Relaxed structures from a DFT study of Ru(PF3)4 adsorbed on Ru(0001) precovered with 7.5 O per nm²

They can include metastable forms and reference structures, such as a clean host or a free molecule. Learned potentials proposed many of the starting structures, and made any amorphous part.

A slab (F12O12P4Ru101), relaxed in rev-vdW-DF2 with the first 50 atoms held:
129
Lattice="13.5531 0 0 -6.7765 11.7373 0 0 0 25" pbc="T T F"
Ru 0 1.565 6
Ru 2.711 1.565 6
Ru 5.421 1.565 6
Ru 8.132 1.565 6
Ru 10.842 1.565 6
Ru -1.355 3.912 6
Ru 1.355 3.912 6
Ru 4.066 3.912 6
Ru 6.777 3.912 6
Ru 9.487 3.912 6
Ru -2.711 6.26 6
Ru 0 6.26 6
Ru 2.711 6.26 6
Ru 5.421 6.26 6
Ru 8.132 6.26 6
Ru -4.066 8.607 6
Ru -1.355 8.607 6
Ru 1.355 8.607 6
Ru 4.066 8.607 6
Ru 6.776 8.607 6
Ru -5.421 10.955 6
Ru -2.711 10.955 6
Ru 0 10.955 6
Ru 2.711 10.955 6
Ru 5.421 10.955 6
Ru 1.355 0.782 8.138
Ru 4.066 0.782 8.138
Ru 6.777 0.782 8.138
Ru 9.487 0.782 8.138
Ru 12.198 0.782 8.138
Ru 0 3.13 8.138
Ru 2.711 3.13 8.138
Ru 5.421 3.13 8.138
Ru 8.132 3.13 8.138
Ru 10.843 3.13 8.138
Ru -1.355 5.477 8.138
Ru 1.355 5.477 8.138
Ru 4.066 5.477 8.138
Ru 6.777 5.477 8.138
Ru 9.487 5.477 8.138
Ru -2.711 7.825 8.138
Ru 0 7.825 8.138
Ru 2.711 7.825 8.138
Ru 5.421 7.825 8.138
Ru 8.132 7.825 8.138
Ru -4.066 10.172 8.138
Ru -1.355 10.172 8.138
Ru 1.355 10.172 8.138
Ru 4.066 10.172 8.138
Ru 6.777 10.172 8.138
Ru 10.856 1.561 10.248
Ru 9.494 3.914 10.246
Ru -2.709 6.261 10.245
Ru -2.701 10.953 10.246
Ru 0.006 1.554 10.255
Ru 2.723 1.554 10.293
Ru 5.429 1.573 10.272
Ru 8.151 1.569 10.302
Ru 1.36 3.911 10.255
Ru 4.072 3.901 10.255
Ru 6.779 3.905 10.255
Ru 8.137 6.245 10.307
Ru 0.005 6.258 10.255
Ru 5.426 6.262 10.256
Ru -4.052 8.619 10.272
Ru -1.354 8.624 10.291
Ru 1.352 8.616 10.259
Ru 4.071 8.604 10.257
Ru 6.763 8.595 10.277
Ru 0.003 10.94 10.284
Ru -5.398 10.955 10.287
Ru 2.708 10.951 10.257
Ru 5.417 10.962 10.314
Ru -1.353 3.907 10.353
Ru 2.708 6.256 10.364
Ru 6.782 0.776 12.323
Ru 8.128 7.816 12.31
Ru 6.77 10.16 12.322
Ru 1.418 0.753 12.39
Ru 4.059 0.76 12.354
Ru 9.482 0.789 12.411
Ru 12.21 0.761 12.417
Ru 0.002 3.119 12.439
Ru 2.752 3.115 12.423
Ru 5.405 3.065 12.435
Ru 8.14 3.112 12.41
Ru 10.854 3.128 12.429
Ru -1.358 5.477 12.435
Ru 1.352 5.477 12.431
Ru 6.807 5.495 12.435
Ru 9.478 5.484 12.407
Ru 5.449 7.837 12.413
Ru -2.705 7.862 12.358
Ru 0.004 7.866 12.428
Ru -1.405 10.175 12.39
Ru 1.283 10.185 12.448
Ru 4.098 10.18 12.439
Ru 4.05 5.489 12.463
Ru 2.711 7.805 12.466
Ru -4.111 10.131 12.476
O 0.087 1.461 13.642
O 6.79 3.847 13.641
O -2.757 6.367 13.631
O 2.656 10.992 13.647
O 10.859 1.553 13.666
O 1.367 3.896 13.657
O 4.068 3.877 13.68
O 9.49 3.919 13.664
O -0.011 6.275 13.663
O 5.476 6.302 13.666
O 1.317 8.628 13.694
O 4.133 8.625 13.669
F 8.437 8.046 14.593
P -4.817 9.682 14.696
F 7.174 10.173 14.697
Ru -2.884 11.156 14.735
F 7.056 0.79 14.768
P 5.574 0.758 15.384
F 5.376 2.294 15.593
F 2.602 2.22 15.889
F -2.343 8.064 15.865
F -0.395 9.429 16.018
P -1.958 9.575 16.045
P 2.642 0.673 16.135
F -4.892 9.48 16.307
F 1.107 0.443 16.352
F 6.06 0.443 16.854
F 3.08 0.693 17.646
F -2.152 9.674 17.6

A slab (F12O12P4Ru101), relaxed in rev-vdW-DF2 with the first 50 atoms held:
129
Lattice="13.5531 0 0 -6.7765 11.7373 0 0 0 25" pbc="T T F"
Ru 0 1.565 6
Ru 2.711 1.565 6
Ru 5.421 1.565 6
Ru 8.132 1.565 6
Ru 10.842 1.565 6
Ru -1.355 3.912 6
Ru 1.355 3.912 6
Ru 4.066 3.912 6
Ru 6.777 3.912 6
Ru 9.487 3.912 6
Ru -2.711 6.26 6
Ru 0 6.26 6
Ru 2.711 6.26 6
Ru 5.421 6.26 6
Ru 8.132 6.26 6
Ru -4.066 8.607 6
Ru -1.355 8.607 6
Ru 1.355 8.607 6
Ru 4.066 8.607 6
Ru 6.776 8.607 6
Ru -5.421 10.955 6
Ru -2.711 10.955 6
Ru 0 10.955 6
Ru 2.711 10.955 6
Ru 5.421 10.955 6
Ru 1.355 0.782 8.138
Ru 4.066 0.782 8.138
Ru 6.777 0.782 8.138
Ru 9.487 0.782 8.138
Ru 12.198 0.782 8.138
Ru 0 3.13 8.138
Ru 2.711 3.13 8.138
Ru 5.421 3.13 8.138
Ru 8.132 3.13 8.138
Ru 10.843 3.13 8.138
Ru -1.355 5.477 8.138
Ru 1.355 5.477 8.138
Ru 4.066 5.477 8.138
Ru 6.777 5.477 8.138
Ru 9.487 5.477 8.138
Ru -2.711 7.825 8.138
Ru 0 7.825 8.138
Ru 2.711 7.825 8.138
Ru 5.421 7.825 8.138
Ru 8.132 7.825 8.138
Ru -4.066 10.172 8.138
Ru -1.355 10.172 8.138
Ru 1.355 10.172 8.138
Ru 4.066 10.172 8.138
Ru 6.777 10.172 8.138
Ru 4.074 8.584 10.243
Ru 0.011 1.575 10.251
Ru 2.703 1.556 10.271
Ru 5.431 1.558 10.3
Ru 8.123 1.579 10.253
Ru 10.853 1.559 10.27
Ru -1.335 3.917 10.322
Ru 1.357 3.917 10.256
Ru 4.069 3.909 10.255
Ru 6.795 3.909 10.28
Ru 9.48 3.906 10.265
Ru 8.138 6.248 10.309
Ru -2.713 6.259 10.254
Ru 0.011 6.257 10.257
Ru 5.432 6.265 10.255
Ru -4.05 8.627 10.275
Ru -1.363 8.597 10.266
Ru 1.365 8.602 10.25
Ru 6.77 8.598 10.274
Ru -5.394 10.971 10.284
Ru -2.721 10.951 10.257
Ru -0.004 10.972 10.271
Ru 2.711 10.951 10.282
Ru 5.425 10.96 10.271
Ru 2.707 6.263 10.364
Ru 8.113 7.832 12.319
Ru 6.81 10.131 12.304
Ru -1.358 10.169 12.338
Ru 6.704 0.692 12.427
Ru 9.573 0.701 12.401
Ru 1.406 0.762 12.381
Ru 4.081 0.793 12.372
Ru 12.105 0.752 12.422
Ru -0.043 3.105 12.437
Ru 2.755 3.108 12.413
Ru 10.886 3.145 12.378
Ru -1.338 5.489 12.427
Ru 1.36 5.479 12.444
Ru 9.466 5.478 12.421
Ru 2.715 7.831 12.45
Ru 5.454 7.837 12.403
Ru -2.703 7.879 12.369
Ru 0.005 7.86 12.429
Ru 1.303 10.161 12.36
Ru 4.103 10.265 12.427
Ru 5.401 3.098 12.452
Ru 8.143 3.131 12.465
Ru 4.045 5.489 12.459
Ru 6.812 5.514 12.452
Ru -4.064 10.186 12.655
O 8.14 1.44 13.57
O 0.024 1.45 13.603
O 1.35 3.866 13.639
O -2.757 6.362 13.607
O 4.124 8.676 13.628
O 4.049 3.887 13.692
O 6.766 3.909 13.664
O 9.605 3.884 13.661
O -0.006 6.282 13.674
O 5.455 6.313 13.67
O 1.35 8.699 13.671
O 4.073 11.729 13.823
P -5.044 9.69 14.573
Ru -1.763 11.436 14.629
F 6.997 10.197 14.824
F 8.241 8.156 14.953
F 2.146 1.149 15.517
F -2.409 8.298 15.54
F 1.325 11.599 15.716
P 6.668 0.476 15.851
P 3.67 0.968 15.877
F 6.993 2.003 15.891
P -1.58 9.596 15.872
F -4.555 10.095 16.024
F 4.035 2.477 16.108
F -0.173 8.924 16.061
F 6.518 0.275 17.41
F 3.477 0.572 17.389
F -1.971 9.693 17.393

A slab (F12O12P4Ru101), relaxed in rev-vdW-DF2 with the first 50 atoms held:
129
Lattice="13.5531 0 0 -6.7765 11.7373 0 0 0 25" pbc="T T F"
Ru 0 1.565 6
Ru 2.711 1.565 6
Ru 5.421 1.565 6
Ru 8.132 1.565 6
Ru 10.842 1.565 6
Ru -1.355 3.912 6
Ru 1.355 3.912 6
Ru 4.066 3.912 6
Ru 6.777 3.912 6
Ru 9.487 3.912 6
Ru -2.711 6.26 6
Ru 0 6.26 6
Ru 2.711 6.26 6
Ru 5.421 6.26 6
Ru 8.132 6.26 6
Ru -4.066 8.607 6
Ru -1.355 8.607 6
Ru 1.355 8.607 6
Ru 4.066 8.607 6
Ru 6.776 8.607 6
Ru -5.421 10.955 6
Ru -2.711 10.955 6
Ru 0 10.955 6
Ru 2.711 10.955 6
Ru 5.421 10.955 6
Ru 1.355 0.782 8.138
Ru 4.066 0.782 8.138
Ru 6.777 0.782 8.138
Ru 9.487 0.782 8.138
Ru 12.198 0.782 8.138
Ru 0 3.13 8.138
Ru 2.711 3.13 8.138
Ru 5.421 3.13 8.138
Ru 8.132 3.13 8.138
Ru 10.843 3.13 8.138
Ru -1.355 5.477 8.138
Ru 1.355 5.477 8.138
Ru 4.066 5.477 8.138
Ru 6.777 5.477 8.138
Ru 9.487 5.477 8.138
Ru -2.711 7.825 8.138
Ru 0 7.825 8.138
Ru 2.711 7.825 8.138
Ru 5.421 7.825 8.138
Ru 8.132 7.825 8.138
Ru -4.066 10.172 8.138
Ru -1.355 10.172 8.138
Ru 1.355 10.172 8.138
Ru 4.066 10.172 8.138
Ru 6.777 10.172 8.138
Ru 10.85 1.567 10.25
Ru 1.36 3.918 10.248
Ru 9.485 3.902 10.246
Ru -0.003 6.25 10.242
Ru -4.06 8.612 10.244
Ru 1.353 8.608 10.247
Ru 0.014 1.539 10.311
Ru 2.706 1.565 10.261
Ru 5.413 1.572 10.295
Ru 8.144 1.574 10.309
Ru -1.366 3.914 10.308
Ru 4.07 3.892 10.298
Ru 6.768 3.905 10.26
Ru 8.133 6.245 10.325
Ru -2.706 6.259 10.251
Ru 2.709 6.265 10.297
Ru 5.436 6.26 10.255
Ru -1.355 8.589 10.305
Ru 4.067 8.608 10.278
Ru 6.769 8.604 10.319
Ru 0.011 10.942 10.268
Ru 2.716 10.945 10.273
Ru -5.399 10.973 10.267
Ru -2.728 10.953 10.29
Ru 5.418 10.96 10.273
Ru 6.803 0.759 12.311
Ru 0.016 3.112 12.324
Ru -1.358 10.154 12.318
Ru 9.461 0.798 12.43
Ru 8.126 3.107 12.411
Ru 10.861 3.125 12.422
Ru 2.704 3.171 12.356
Ru 1.431 5.421 12.364
Ru -1.366 5.453 12.399
Ru 3.993 5.456 12.389
Ru 6.789 5.498 12.447
Ru 9.489 5.461 12.419
Ru -2.712 7.828 12.417
Ru 0.003 7.834 12.405
Ru 2.706 7.818 12.439
Ru 8.091 7.787 12.397
Ru -4.045 10.148 12.398
Ru 1.305 10.189 12.42
Ru 6.757 10.182 12.417
Ru 4.165 0.724 12.469
Ru 12.232 0.816 12.454
Ru 1.408 0.85 12.459
Ru 5.327 3.066 12.455
Ru 5.461 7.819 12.456
Ru 4.088 10.163 12.514
O 6.713 3.846 13.618
O 0.074 6.174 13.581
O 5.35 6.203 13.64
O -4.121 8.572 13.642
O -5.388 10.986 13.616
O 10.877 1.602 13.678
O 9.477 3.902 13.665
O -2.693 6.263 13.664
O 4.094 8.537 13.691
O 1.294 8.627 13.668
O 2.603 11.008 13.67
O 5.489 10.987 13.705
F -1.607 10.398 14.608
P 4.954 0.314 14.697
F 6.537 0.719 14.669
Ru 3.246 1.986 14.738
F 0.11 3.435 14.798
P 1.654 3.495 15.246
F 1.894 5.047 15.291
F 4.626 4.66 16.024
F 0.607 0.562 16.124
F -4.319 10.782 16.116
P 2.173 0.583 16.161
P 4.57 3.101 16.172
F 5.04 0.113 16.313
F 6.102 2.817 16.302
F 1.298 3.378 16.792
F 2.368 0.801 17.7
F 4.202 3.029 17.697

A slab (F12O12P4Ru101), relaxed in rev-vdW-DF2 with the first 50 atoms held:
129
Lattice="13.5531 0 0 -6.7765 11.7373 0 0 0 25" pbc="T T F"
Ru 0 1.565 6
Ru 2.711 1.565 6
Ru 5.421 1.565 6
Ru 8.132 1.565 6
Ru 10.842 1.565 6
Ru -1.355 3.912 6
Ru 1.355 3.912 6
Ru 4.066 3.912 6
Ru 6.777 3.912 6
Ru 9.487 3.912 6
Ru -2.711 6.26 6
Ru 0 6.26 6
Ru 2.711 6.26 6
Ru 5.421 6.26 6
Ru 8.132 6.26 6
Ru -4.066 8.607 6
Ru -1.355 8.607 6
Ru 1.355 8.607 6
Ru 4.066 8.607 6
Ru 6.776 8.607 6
Ru -5.421 10.955 6
Ru -2.711 10.955 6
Ru 0 10.955 6
Ru 2.711 10.955 6
Ru 5.421 10.955 6
Ru 1.355 0.782 8.138
Ru 4.066 0.782 8.138
Ru 6.777 0.782 8.138
Ru 9.487 0.782 8.138
Ru 12.198 0.782 8.138
Ru 0 3.13 8.138
Ru 2.711 3.13 8.138
Ru 5.421 3.13 8.138
Ru 8.132 3.13 8.138
Ru 10.843 3.13 8.138
Ru -1.355 5.477 8.138
Ru 1.355 5.477 8.138
Ru 4.066 5.477 8.138
Ru 6.777 5.477 8.138
Ru 9.487 5.477 8.138
Ru -2.711 7.825 8.138
Ru 0 7.825 8.138
Ru 2.711 7.825 8.138
Ru 5.421 7.825 8.138
Ru 8.132 7.825 8.138
Ru -4.066 10.172 8.138
Ru -1.355 10.172 8.138
Ru 1.355 10.172 8.138
Ru 4.066 10.172 8.138
Ru 6.777 10.172 8.138
Ru 10.851 1.568 10.248
Ru 1.359 3.921 10.246
Ru 9.485 3.9 10.248
Ru -0.003 6.249 10.242
Ru -2.708 6.258 10.245
Ru 0.02 1.541 10.289
Ru 2.704 1.562 10.26
Ru 5.413 1.573 10.294
Ru 8.148 1.571 10.312
Ru -1.368 3.914 10.309
Ru 4.066 3.889 10.293
Ru 6.773 3.902 10.262
Ru 2.706 6.261 10.291
Ru 5.431 6.268 10.271
Ru -4.064 8.61 10.255
Ru -1.355 8.592 10.302
Ru 1.355 8.611 10.251
Ru 4.073 8.606 10.274
Ru 6.768 8.594 10.275
Ru 0.015 10.942 10.271
Ru -5.407 10.98 10.264
Ru -2.727 10.959 10.29
Ru 2.709 10.951 10.256
Ru 5.428 10.956 10.325
Ru 8.133 6.25 10.355
Ru 6.804 0.765 12.315
Ru 0.021 3.119 12.313
Ru -1.356 10.153 12.314
Ru 9.484 0.78 12.414
Ru 12.259 0.774 12.387
Ru 5.334 3.071 12.448
Ru 8.137 3.101 12.418
Ru 10.86 3.136 12.421
Ru 2.706 3.166 12.351
Ru 1.432 5.42 12.366
Ru 3.988 5.442 12.386
Ru -1.368 5.455 12.399
Ru 6.777 5.458 12.443
Ru 9.491 5.468 12.434
Ru -2.704 7.833 12.411
Ru -0.001 7.834 12.399
Ru 2.708 7.815 12.44
Ru -4.031 10.174 12.419
Ru 1.309 10.191 12.428
Ru 4.169 0.728 12.473
Ru 1.373 0.841 12.46
Ru 5.428 7.833 12.488
Ru 8.139 7.795 12.464
Ru 4.085 10.176 12.452
Ru 6.747 10.208 12.453
O 10.959 1.541 13.633
O 6.716 3.819 13.633
O 0.072 6.175 13.578
O 5.336 6.168 13.631
O -5.42 11.021 13.65
O 9.484 3.891 13.676
O -2.689 6.265 13.667
O -4.001 8.627 13.677
O 1.289 8.621 13.661
O 4.048 8.607 13.684
O 6.806 8.617 13.692
O 2.663 10.996 13.658
F -1.595 10.396 14.606
P 4.939 0.309 14.689
F 6.52 0.731 14.672
Ru 3.203 1.972 14.734
F 0.066 3.413 14.79
P 1.605 3.467 15.254
F 1.845 5.019 15.306
F 4.58 4.649 16.009
F 0.585 0.521 16.134
F -4.326 10.756 16.124
P 2.153 0.554 16.163
P 4.52 3.092 16.17
F 5.017 0.113 16.306
F 6.051 2.808 16.314
F 1.237 3.341 16.795
F 2.35 0.781 17.701
F 4.14 3.033 17.693
